Relaxed surfaces of Ag2MgSnTe4 (I-42m)

Miller indices refer to the conventional cell with roughly a = 6.6 Å, c = 12.3 Å. A slab's termination, or an adsorbate's site, needn't be the most stable one. Unless it was free, the lattice is the bulk crystal's, which may come from another functional.

A (001) slab (4 Ag, 2 Mg, 2 Sn and 8 Te atoms), relaxed in r2SCAN:
16
Lattice="6.4305 0 0 0 6.4305 0 0 0 27.4217" pbc="T T F"
Ag 0 3.215 8.595
Te 4.539 1.424 8.773
Te 1.891 5.006 8.773
Mg 0 0 10.397
Sn 3.215 3.215 10.482
Te 1.544 1.682 12.114
Te 4.887 4.749 12.114
Ag 3.215 0 13.522
Ag 0 3.215 13.9
Te 4.759 1.534 15.307
Te 1.672 4.897 15.307
Sn 0 0 16.94
Mg 3.215 3.215 17.025
Te 1.324 1.791 18.649
Te 5.106 4.64 18.649
Ag 3.215 0 18.826

A (001) slab (4 Ag, 2 Mg, 2 Sn and 8 Te atoms), relaxed in r2SCAN with the first 8 atoms held:
16
Lattice="6.4305 0 0 0 6.4305 0 0 0 25.8183" pbc="T T F"
Sn 0 0 10.455
Mg 3.215 3.215 10.455
Te 1.591 1.591 12.107
Te 4.839 4.839 12.107
Ag 3.215 0 13.711
Ag 0 3.215 13.711
Te 4.806 1.624 15.314
Te 1.624 4.806 15.314
Ag 3.215 0 7.459
Ag 0 3.215 7.459
Te 4.738 1.692 8.665
Te 1.692 4.738 8.665
Mg 0 0 17.042
Sn 3.215 3.215 17.021
Te 1.647 1.647 18.635
Te 4.784 4.784 18.635
